Relaxed structures: amorphous C90B5Si5 at 3.424 g/cm³

A learned potential made each cell by melting and quenching, and DFT then relaxed it at 0 K.

A cell of the glass, at a fixed density (B4C88Si5), relaxed in r2SCAN+rVV10:
97
Lattice="8.4421 0 0 0 8.4421 0 0 0 8.4421" pbc="T T T"
C 4.234 4.173 0.056
C 8.373 3.375 0.223
Si 6.695 4.06 0.273
B 2.945 6.708 0.314
C 2.747 4.137 0.432
C 0.272 7.013 0.412
C 0.841 5.573 0.815
C 7.245 6.911 0.821
C 4.713 0.767 0.93
C 3.209 0.91 0.884
C 4.467 6.616 0.906
C 2.31 5.458 0.968
C 7.318 1.129 1.11
C 0.426 1.18 1.105
C 2.452 8.001 1.121
C 0.947 8.114 1.328
C 5.054 2.192 1.357
C 0.66 2.8 1.443
C 6.824 8.162 1.492
C 2.134 3.092 1.617
Si 4.653 5.012 1.659
C 5.403 8.433 1.94
C 2.855 1.792 2.037
C 6.458 1.987 2.061
C 6.294 4.404 2.056
B 7.121 5.763 2.075
C 0.164 5.268 2.187
C 4.478 7.35 2.251
C 2.781 5.295 2.375
C 3.007 7.693 2.503
C 4.108 2.395 2.589
C 0.067 3.592 2.565
C 0.477 7.729 2.717
C 7.014 3.21 2.789
C 2.276 3.992 2.827
C 7.458 7.928 2.788
C 5.78 0.909 3.064
C 0.838 6.339 3.237
C 2.389 6.404 3.241
C 2.573 0.435 3.306
C 3.56 3.595 3.379
C 5.106 6.699 3.401
C 6.59 6.668 3.363
C 1.177 0.164 3.65
C 6.933 0.381 3.676
C 4.653 1.55 3.703
C 1.052 3.65 3.702
C 6.819 2.99 4.329
C 3.451 0.983 4.396
Si 2.272 2.474 4.621
C 2.96 6.43 4.616
C 4.328 6.613 4.556
C 0.292 4.553 4.662
C 0.182 6.076 4.689
C 0.589 0.308 4.832
C 3.749 3.702 4.772
C 7.109 6.454 4.752
C 7.529 0.477 4.947
C 7.278 4.191 4.912
Si 5.193 2.624 5.005
C 6.332 5.256 5.157
C 7.341 1.917 5.442
C 6.696 7.654 5.595
C 3.872 0.305 5.698
B 4.98 7.466 5.675
C 1.373 0.652 5.978
C 8.312 4.025 5.961
C 2.212 6.157 5.963
C 1.507 2.1 6.157
Si 2.949 4.537 6.203
C 0.689 6.315 6.207
C 0.02 2.576 6.259
C 6.094 1.86 6.376
C 5.81 5.13 6.516
B 2.665 8.27 6.738
C 8.359 5.119 6.942
C 4.466 6.538 6.98
C 7.159 7.759 7.011
C 3.877 0.735 7.121
C 4.507 4.927 7.104
C 2.963 6.801 7.108
C 1.085 0.197 7.26
C 6.353 0.613 7.316
C 0.254 7.454 7.303
C 6.89 5.389 7.466
C 2.015 2.337 7.557
C 8.221 2.233 7.692
C 5.976 2.653 7.746
C 1.976 3.844 7.676
C 5.032 0.192 7.967
C 3.366 1.793 7.993
C 6.578 6.769 7.98
C 0.893 1.385 8.128
C 0.66 4.536 8.096
C 5.158 7.108 8.146
C 6.97 1.59 8.179
C 4.615 2.745 8.417

A cell of the glass, at a fixed density (B6C91Si5), relaxed in r2SCAN+rVV10:
102
Lattice="8.5709 0 0 0 8.5709 0 0 0 8.5709" pbc="T T T"
C 7.622 3.323 0.034
C 7.369 4.757 0.136
C 5.369 2.362 0.338
C 2.86 2.762 0.429
C 3.578 7.018 0.388
C 7.025 7.389 0.444
C 2.197 7.725 0.486
B 5.452 0.885 0.721
C 8.479 5.498 0.662
C 8.223 1.106 0.765
C 6.93 0.224 0.926
C 8.317 6.808 0.853
Si 1.65 5.045 0.986
C 2.243 0.528 1.088
C 7.561 2.521 1.353
Si 5.94 4.84 1.366
C 5.949 6.686 1.408
C 0.925 7.454 1.392
C 0.779 0.445 1.593
C 4.49 7.227 1.568
C 6.029 2.636 1.689
C 4.533 0.173 1.792
C 3.001 3.071 1.867
C 3.182 0.676 2.267
C 6.753 8.516 2.475
B 1.436 6.529 2.635
C 3.373 2.078 2.729
Si 3.291 4.821 2.739
C 4.048 6.577 2.848
C 6.475 7.039 2.806
C 5.441 0.517 2.894
C 0.478 0.555 3.032
Si 7.915 3.417 2.954
C 5.594 1.991 3.082
Si 1.5 3.032 3.197
C 6.708 4.81 3.159
C 7.786 0.315 3.366
C 2.732 7.037 3.426
C 7.424 6.143 3.647
C 2.734 8.569 3.554
C 0.39 6.124 3.74
C 5.209 6.949 3.773
C 4.261 2.437 3.879
C 1.432 0.56 4.141
C 4.312 3.935 4.076
C 2.073 4.422 4.186
C 5.069 8.413 4.176
C 5.654 4.564 4.293
B 6.506 1.932 4.368
C 0.789 4.883 4.474
C 3.715 0.184 4.64
C 7.378 0.288 4.7
C 7.638 2.827 4.718
C 1.431 1.966 4.767
C 5.505 5.985 4.899
C 2.614 6.674 4.946
C 1.087 6.842 5.011
C 6.052 0.511 5.076
C 3.218 4.238 5.116
C 3.78 1.507 5.206
C 6.963 6.237 5.164
C 1.016 8.29 5.317
B 6.439 3.754 5.403
C 0.193 2.429 5.591
C 3.24 7.832 5.7
C 8.24 0.014 5.805
C 2.508 2.033 5.761
C 3.239 5.55 5.769
C 0.143 4.843 5.864
C 7.296 4.994 5.93
C 4.622 5.892 6.161
C 0.434 6.283 6.239
C 3.048 3.302 6.251
C 7.717 7.177 6.29
C 5.78 0.717 6.534
C 4.362 7.307 6.545
C 1.992 8.391 6.476
C 8.176 1.31 6.597
C 4.448 1.427 6.632
C 0.63 3.62 6.568
C 5.597 3.564 6.736
C 6.822 1.581 7.032
C 4.311 2.876 6.965
B 1.944 1.213 7.128
C 2.041 3.973 7.095
C 5.565 7.915 7.147
C 5.273 4.96 7.243
C 2.481 5.398 7.186
C 1.392 6.353 7.285
B 6.719 5.465 7.428
C 6.771 7.074 7.499
C 1.67 7.603 7.697
C 3.754 0.7 7.765
C 6.448 2.721 7.833
C 0.382 1.508 7.86
C 4.212 7.872 7.897
C 0.353 3.013 7.968
C 4.187 3.188 8.438
C 1.701 3.541 8.49
C 3.265 5.574 8.544
C 2.77 1.355 8.562
C 4.486 4.674 8.562

A cell of the glass, at a fixed density (B4C88Si5), relaxed in r2SCAN+rVV10:
97
Lattice="8.4421 0 0 0 8.4421 0 0 0 8.4421" pbc="T T T"
Si 8.269 2.139 0.044
C 6.276 3.644 0.278
Si 4.423 3.981 0.501
Si 2.092 5.65 0.508
C 1.688 0.35 0.6
C 1.826 3.805 0.747
C 0.321 6.621 0.704
C 7.206 4.722 0.919
B 6.787 8.336 0.972
C 3.751 2.308 1.133
Si 5.111 6.558 1.099
C 5.068 0.207 1.195
C 6.376 2.619 1.359
C 0.778 1.156 1.523
C 6.824 1.346 1.474
B 2.498 8.025 1.708
C 2.524 3.003 1.804
Si 0.3 4.359 1.774
C 7.931 7.502 1.801
C 6.473 5.491 2.032
C 2.462 6.496 2.074
C 4.277 1.198 2.152
C 4.267 4.708 2.299
C 1.47 2.116 2.448
C 3.893 6.161 2.531
C 0.086 0.267 2.556
C 6.105 3.025 2.758
C 7.366 6.508 2.773
C 3.151 0.376 2.861
C 7.253 1.08 2.935
C 3.161 3.908 2.911
C 5.717 4.474 2.871
C 0.409 3.072 3.047
C 4.841 2.053 3.28
C 0.119 5.78 3.284
C 1.601 6.199 3.286
C 2.095 1.271 3.492
C 7.396 2.518 3.497
C 1.005 0.247 3.845
C 2.218 4.817 3.763
C 3.803 2.985 3.904
C 6.546 7.122 3.906
C 6.378 0.341 3.981
C 3.994 6.474 4.007
C 3.35 7.861 4.137
C 1.084 3.961 4.192
C 5.787 4.718 4.338
C 1.78 7.457 4.299
C 8.396 4.885 4.352
C 5.153 1.186 4.472
C 5.403 6.227 4.478
C 2.657 2.15 4.621
C 0.18 0.776 4.946
C 4.738 3.711 4.925
C 3.011 5.382 4.949
C 7.42 2.853 5.043
C 7.189 4.373 5.028
C 4.095 0.275 5.177
C 7.212 0.303 5.209
C 1.524 3.004 5.221
C 0.316 2.224 5.36
C 7.132 7.269 5.369
C 5.172 2.451 5.68
C 1.332 7.052 5.731
C 3.146 1.309 5.782
C 3.866 4.522 5.775
C 1.889 5.751 5.849
C 5.73 6.732 5.845
C 6.51 2.429 6.208
C 0.649 1.151 6.263
C 8.308 6.902 6.257
C 4.756 7.833 6.295
C 6.763 1.024 6.473
C 7.1 4.689 6.554
C 2.021 0.807 6.676
C 3.968 2.263 6.672
C 1.829 3.568 6.764
C 3.337 3.611 6.778
C 1.254 4.944 6.757
C 5.924 5.656 6.897
C 2.037 7.752 6.931
C 8.278 5.492 7.015
B 4.425 5.119 7.1
C 5.703 0.186 7.243
C 8.046 0.884 7.198
B 3.536 7.251 7.182
C 6.961 3.344 7.374
C 8.124 7.919 7.424
C 2.26 1.389 8.039
C 1.5 2.791 8.039
C 6.728 7.786 7.974
C 6.375 6.401 8.107
C 3.749 1.622 8.153
C 3.703 6.11 8.171
C 0.976 7.703 8.191
C 4.776 0.609 8.334
C 7.716 5.789 8.43

A cell of the glass, at a fixed density (B6C91Si5), relaxed in r2SCAN+rVV10:
102
Lattice="8.5709 0 0 0 8.5709 0 0 0 8.5709" pbc="T T T"
C 2.407 0.876 0.002
C 6.425 6.993 0.008
C 3.297 7.267 0.074
C 4.943 2.149 0.186
C 7.796 6.251 0.357
C 4.83 0.666 0.61
C 7.556 0.538 0.722
C 5.359 6.213 0.681
C 0.411 7.108 0.735
B 7.217 2.078 0.838
C 6.277 8.344 0.789
C 0.046 2.759 0.886
B 5.991 4.783 0.875
C 1.323 4.85 1.047
C 2.769 4.334 1.092
C 1.53 0.681 1.27
C 7.458 5.202 1.396
C 0.18 8.438 1.42
C 1.233 2.117 1.485
B 2.625 2.811 1.497
C 0.038 4.143 1.521
B 2.781 7.133 1.511
C 1.383 6.28 1.565
C 5.009 2.826 1.76
C 5.068 6.765 1.909
C 4.133 0.759 2.02
C 5.047 4.286 2.038
C 2.727 0.02 2.117
C 6.418 2.43 2.13
C 3.648 4.833 2.217
C 5.978 7.83 2.243
C 3.805 2.187 2.36
C 3.875 6.354 2.439
C 7.258 5.746 2.836
C 8.406 8.226 2.891
C 5.302 0.363 2.977
C 8.445 3.848 2.965
C 1.148 6.223 3.039
C 7.151 7.259 3.039
C 6.465 1.379 3.203
C 6.883 3.472 3.17
C 6.047 4.733 3.222
C 2.269 0.056 3.534
C 2.927 4.541 3.518
C 7.892 0.875 3.646
C 8.515 5.23 3.564
C 1.041 7.666 3.624
C 3.555 6.636 3.835
C 3.493 2.264 3.909
Si 0.494 2.378 3.887
C 2.279 5.768 3.905
C 2.115 1.475 4.072
C 6.442 2.492 4.183
C 4.743 0.125 4.317
C 3.397 8.025 4.343
C 3.184 3.615 4.43
C 6.881 7.507 4.48
C 5.458 5.036 4.564
C 4.645 6.26 4.804
C 7.525 0.207 4.977
B 4.502 1.616 4.966
C 5.509 7.592 5.012
C 0.169 4.992 5.089
C 0.964 7.302 5.107
C 1.481 5.818 5.177
C 5.942 2.762 5.437
C 8.133 7.515 5.417
C 0.29 3.462 5.555
C 5.616 4.176 5.595
Si 2.117 1.342 5.905
C 2.842 3.926 5.902
C 3.256 7.757 5.933
C 3.779 6.29 6.029
C 2.516 5.39 6.129
C 1.622 3.109 6.241
Si 7.532 6.011 6.195
C 1.758 8.066 6.171
B 6.825 0.65 6.307
C 3.891 1.477 6.449
C 5.641 8.111 6.453
C 6.626 2.183 6.674
C 7.882 3.1 6.748
C 4.189 0.064 6.823
C 5.112 4.499 6.93
C 4.796 5.974 7.078
C 6.034 6.84 7.116
C 3.824 3.846 7.195
C 7.398 4.286 7.467
C 2.123 5.472 7.54
Si 8.233 0.685 7.634
C 3.871 2.462 7.686
C 1.422 3.154 7.691
C 0.199 2.476 7.908
C 8.282 5.263 7.852
Si 1.656 7.238 7.855
C 6.097 4.081 8.038
C 6.203 2.548 8.142
C 1.084 4.687 8.097
C 3.771 0.03 8.304
C 2.53 2.271 8.292
C 3.278 4.856 8.311
C 4.168 6.066 8.387

A cell of the glass, at a fixed density (B4C88Si5), relaxed in r2SCAN+rVV10:
97
Lattice="8.4421 0 0 0 8.4421 0 0 0 8.4421" pbc="T T T"
C 0.127 6.754 0.213
C 3.315 7.082 0.184
C 0.077 8.205 0.169
C 1.789 4.482 0.321
C 6.966 2.134 0.352
C 7.746 4.627 0.444
C 5.567 8.422 0.357
C 3.374 1.178 0.539
C 2.856 3.495 0.596
C 5.861 6.198 0.552
C 2.559 8.321 0.588
B 6.538 3.603 0.652
C 2.303 2.169 0.815
C 2.525 5.851 0.756
C 7.377 6.059 0.923
C 4.892 7.26 0.948
C 0.518 4.011 1.142
C 5.078 5.035 1.058
B 5.966 1.156 1.27
Si 0.065 2.064 1.31
C 1.308 6.523 1.296
C 0.257 0.191 1.506
C 4.501 1.676 1.56
C 3.607 5.301 1.667
C 1.606 7.957 1.66
C 3.328 3.897 1.924
C 5.717 4.054 2
C 4.572 3.084 2.288
C 7.657 6.447 2.33
C 4.72 7.163 2.442
C 1.885 2.14 2.539
C 7.822 7.95 2.549
C 0.806 4.263 2.591
B 0.708 5.8 2.559
C 6.543 0.416 2.764
C 2.222 3.609 2.832
C 4.168 1.078 2.88
C 3.728 6.149 2.912
C 0.39 2.08 3.122
C 1.89 8.093 3.082
C 2.638 0.997 3.197
C 6.366 4.568 3.177
C 5.052 8.311 3.191
C 6.892 5.844 3.357
C 0.032 3.419 3.646
C 2.482 6.816 3.559
C 4.642 2.342 3.672
C 0.414 8.077 3.717
C 3.921 5.15 3.995
C 6.918 1.06 4.131
C 6.882 3.598 4.101
C 1.459 5.973 4.102
C 0.105 1.007 4.164
C 2.882 3.983 4.155
C 6.098 2.346 4.401
C 2.627 1.336 4.63
C 3.479 2.66 4.675
C 7.469 6.206 4.707
C 0.425 6.845 4.697
C 4.815 8.177 4.667
C 1.769 4.642 4.915
C 0.591 3.732 5.006
C 6.307 0.161 5.145
C 4.583 5.596 5.052
C 3.487 0.223 5.18
C 1.136 1.22 5.332
C 5.145 6.911 5.374
C 6.641 7.146 5.46
Si 7.463 4.561 5.655
C 5.853 2.294 5.94
C 0.64 2.512 5.929
C 4.647 4.79 6.165
C 1.033 7.052 6.177
C 1.436 0.089 6.402
C 6.136 0.891 6.392
Si 4.118 2.515 6.391
C 2.212 4.905 6.376
C 2.31 6.345 6.447
C 2.971 0.036 6.538
C 3.495 4.315 6.77
C 4.812 7.177 6.83
C 7.069 6.99 6.888
Si 7.357 2.344 6.984
C 5.673 4.877 7.06
C 3.359 7.129 7.093
C 1.248 2.843 7.184
C 8.413 6.369 7.202
C 5.053 0.225 7.378
C 3.763 1.045 7.43
C 1.273 4.296 7.4
C 8.308 4.823 7.385
C 5.885 6.291 7.482
Si 7.044 0.099 7.855
B 1.284 0.386 7.914
C 3.87 3.71 7.994
C 1.373 1.899 8.15
C 5.232 4.125 8.241

A cell of the glass, at a fixed density (B6C91Si5), relaxed in r2SCAN+rVV10:
102
Lattice="8.5709 0 0 0 8.5709 0 0 0 8.5709" pbc="T T T"
C 0.257 2.797 0.01
C 2.684 6.353 0.146
C 0.611 7.706 0.051
C 3.804 4.202 0.239
B 2.906 1.545 0.3
C 1.209 0.423 0.422
C 6.253 4.216 0.364
C 7.079 0.345 0.528
C 1.517 3.501 0.559
C 7.747 7.64 0.555
C 2.759 0.13 0.678
C 5.396 1.873 0.745
C 5.615 0.342 0.783
C 1.357 6.664 0.848
C 3.79 5.572 0.87
C 6.38 5.707 0.858
C 0.365 5.542 1.031
C 4.957 6.499 0.988
C 6.444 3.032 1.247
C 2.344 2.501 1.315
C 7.871 2.617 1.266
C 3.592 3.258 1.523
C 7.87 1.232 1.651
C 1.166 4.452 1.67
C 0.695 0.715 1.807
C 4.615 2.292 1.936
C 7.612 5.901 1.925
C 2.942 8.078 2.035
C 7.721 7.389 2.11
B 3.672 4.701 2.217
C 1.696 7.201 2.182
C 5.302 8.534 2.238
C 4.371 7.343 2.254
C 1.765 1.65 2.489
C 5.692 3.066 2.59
C 0.496 7.983 2.626
Si 8.539 3.558 2.655
C 4.409 1.12 2.822
C 2.226 4.851 2.821
C 6.635 8.272 2.927
C 2.961 0.657 2.995
C 7.276 1.075 3.056
C 7.573 5.024 3.164
C 1.956 6.21 3.155
C 4.952 4.233 3.258
C 6.379 2.17 3.586
C 0.949 2.296 3.603
B 6.084 5.178 3.598
C 4.439 6.935 3.701
C 5.173 1.475 4.147
B 8.51 1.138 4.15
C 5.666 6.442 4.225
C 0.401 8.233 4.152
C 3.962 3.685 4.332
C 2.477 4.202 4.25
C 6.439 7.77 4.34
C 2.883 0.241 4.439
C 1.979 6.574 4.44
C 4.126 2.334 4.644
C 1.52 3.13 4.72
Si 7.886 5.665 4.842
C 4.059 7.883 4.757
C 5.353 0.189 4.939
C 7.834 7.54 4.923
C 1.689 7.976 4.868
Si 7.405 2.922 5.03
C 2.216 5.394 5.219
C 3.165 1.475 5.325
C 0.391 3.863 5.374
C 8.346 1.469 5.708
C 0.855 5.132 5.822
C 2.083 2.314 5.877
B 6.248 5.566 6.025
B 3.963 4.204 6.084
C 3.911 7.14 6.176
C 3.241 5.66 6.289
C 5.227 0.506 6.41
C 6.327 3.15 6.373
C 7.785 7.713 6.432
C 1.6 8.298 6.367
C 1.083 1.307 6.481
C 3.763 0.88 6.6
C 5.409 4.297 6.607
C 2.915 3.154 6.877
C 3.031 8.142 6.9
C 5.928 1.833 6.993
C 6.593 6.851 6.974
C 0.856 5.889 7.121
C 0.598 7.418 7.082
C 5.27 7.621 7.069
Si 7.516 0.908 7.317
C 2.311 5.523 7.544
C 3.598 1.982 7.585
Si 7.619 3.876 7.697
C 0.637 1.455 7.969
C 4.988 2.367 8.017
C 2.472 4.067 8.021
C 5.067 3.903 8.09
C 8.373 5.471 8.125
C 7.167 6.437 8.339
C 3.28 7.743 8.326
C 4.821 7.712 8.523
